Relaxed structures: LaSc0.75Y0.25O3/LaScO3 on BaSnO3(001)

Each layer is strained to the substrate's lattice, and an alloy is one ordered cell. In a superlattice, the layers' middles were held while the interfaces relaxed.

Bulk LaSc0.75Y0.25O3, strained in its (001) plane, started from a⁻a⁻c⁺ tilts (LaSc0.75Y0.25O3), relaxed in r2SCAN:
{"group": "P-1", "cell": {"a": 5.842, "b": 5.842, "c": 8.163, "alpha": 90.14, "beta": 90.24, "gamma": 90.0}, "sites": [["La", "2i", 0.0409, 0.4895, 0.7567], ["La", "2i", 0.4547, 0.9906, 0.2451], ["O", "2i", 0.0381, 0.1066, 0.2483], ["O", "2i", 0.188, 0.7056, 0.4396], ["O", "2i", 0.206, 0.7087, 0.0548], ["O", "2i", 0.2924, 0.2086, 0.9467], ["O", "2i", 0.2988, 0.1858, 0.5579], ["O", "2i", 0.4597, 0.6092, 0.7595], ["Sc", "1a", 0, 0, 0], ["Sc", "1b", 0, 0, 0.5], ["Sc", "1e", 0.5, 0.5, 0], ["Y", "1h", 0.5, 0.5, 0.5]]}

Bulk LaSc0.75Y0.25O3, strained in its (001) plane, started from a⁻a⁻c⁻ tilts (LaSc0.75Y0.25O3), relaxed in r2SCAN:
{"group": "P-1", "cell": {"a": 5.842, "b": 5.842, "c": 8.163, "alpha": 90.14, "beta": 90.24, "gamma": 90.0}, "sites": [["La", "2i", 0.0409, 0.4894, 0.7567], ["La", "2i", 0.4547, 0.9906, 0.245], ["O", "2i", 0.0381, 0.1066, 0.2483], ["O", "2i", 0.188, 0.7056, 0.4396], ["O", "2i", 0.2061, 0.7087, 0.0548], ["O", "2i", 0.2923, 0.2086, 0.9467], ["O", "2i", 0.2988, 0.1858, 0.558], ["O", "2i", 0.4597, 0.6091, 0.7595], ["Sc", "1a", 0, 0, 0], ["Sc", "1b", 0, 0, 0.5], ["Sc", "1e", 0.5, 0.5, 0], ["Y", "1h", 0.5, 0.5, 0.5]]}

A superlattice of the two layers (24 La, 72 O, 21 Sc and 3 Y atoms), relaxed in r2SCAN:
120
Lattice="5.842 0 0 0 5.842 0 -0.0568 -0.0922 48.3859" pbc="T T T"
Sc 0.014 5.836 0.016
O 4.137 1.2 0.427
O 4.631 4.118 0.426
O 0.623 0.213 2.037
La 5.783 2.648 2
O 2.28 3.148 1.961
La 2.982 5.594 1.98
O 4.118 1.086 3.581
O 4.745 4.084 3.604
Y 2.911 2.904 4.081
Sc 5.833 5.825 4.085
O 1.079 1.723 4.56
O 1.704 4.719 4.581
O 5.202 5.595 6.138
La 2.841 0.214 6.178
O 3.544 2.66 6.2
La 0.041 3.16 6.164
O 1.199 1.676 7.728
O 1.682 4.607 7.716
Sc 2.9 2.887 8.163
Sc 5.821 5.808 8.163
O 4.118 1.168 8.61
O 4.602 4.099 8.599
O 2.258 3.115 10.126
La 2.957 5.561 10.149
O 0.597 0.181 10.19
La 5.761 2.615 10.164
O 4.092 1.05 11.751
O 4.727 4.048 11.772
Y 2.89 2.871 12.245
Sc 5.811 5.792 12.245
O 1.053 1.693 12.718
O 1.688 4.691 12.738
La 2.823 0.18 14.34
La 0.019 3.127 14.326
O 5.183 5.561 14.3
O 3.522 2.627 14.364
O 1.179 1.643 15.887
O 1.661 4.572 15.874
Sc 2.88 2.854 16.321
Sc 5.802 5.775 16.32
O 4.1 1.136 16.766
O 4.58 4.067 16.754
O 0.581 0.147 18.341
La 5.741 2.581 18.315
O 2.235 3.083 18.279
La 2.939 5.527 18.302
O 4.08 1.025 19.895
O 4.703 4.021 19.915
Y 2.871 2.839 20.392
Sc 5.792 5.76 20.389
O 1.04 1.657 20.868
O 1.666 4.656 20.89
O 5.161 5.531 22.432
La 2.801 0.151 22.488
O 3.505 2.595 22.509
La 0 3.097 22.469
O 1.152 1.626 24.04
O 1.647 4.545 24.038
Sc 5.768 5.752 24.448
Sc 2.87 2.823 24.472
O 4.069 1.096 24.9
O 4.571 4.029 24.887
O 0.53 0.108 26.445
La 5.738 2.578 26.455
O 2.269 3.028 26.457
La 2.905 5.501 26.461
O 4.063 1.094 28.037
O 4.584 4.014 28.035
Sc 2.863 2.826 28.446
Sc 5.784 5.747 28.441
O 1.143 1.637 28.854
O 1.663 4.56 28.855
La 2.82 0.155 30.435
O 3.454 2.625 30.436
La -0.013 3.076 30.434
O 5.195 5.545 30.434
O 1.146 1.638 32.009
O 1.662 4.559 32.009
Sc 2.864 2.829 32.425
Sc 5.785 5.75 32.425
O 4.067 1.099 32.84
O 4.583 4.02 32.84
O 0.535 0.111 34.42
La 5.739 2.581 34.42
O 2.273 3.032 34.42
La 2.911 5.502 34.42
O 4.067 1.099 36
O 4.583 4.02 36
Sc 2.864 2.829 36.415
Sc 5.785 5.75 36.415
O 1.146 1.638 36.83
O 1.662 4.559 36.83
La 2.818 0.155 38.41
O 3.456 2.626 38.41
La -0.01 3.076 38.41
O 5.194 5.547 38.41
O 1.146 1.638 39.991
O 1.662 4.559 39.991
Sc 2.865 2.829 40.405
Sc 5.785 5.75 40.406
O 4.067 1.099 40.821
O 4.584 4.019 40.821
O 0.532 0.112 42.402
La 5.741 2.582 42.402
O 2.275 3.032 42.4
La 2.909 5.503 42.401
O 4.065 1.096 43.984
O 4.585 4.019 43.984
Sc 2.865 2.829 44.395
Sc 5.785 5.75 44.4
O 1.144 1.64 44.808
O 1.663 4.56 44.806
La 2.82 0.154 46.385
O 3.457 2.626 46.389
La -0.009 3.076 46.391
O 5.198 5.546 46.401
O 1.657 4.555 47.95
O 1.156 1.622 47.961
Sc 2.858 2.831 48.379
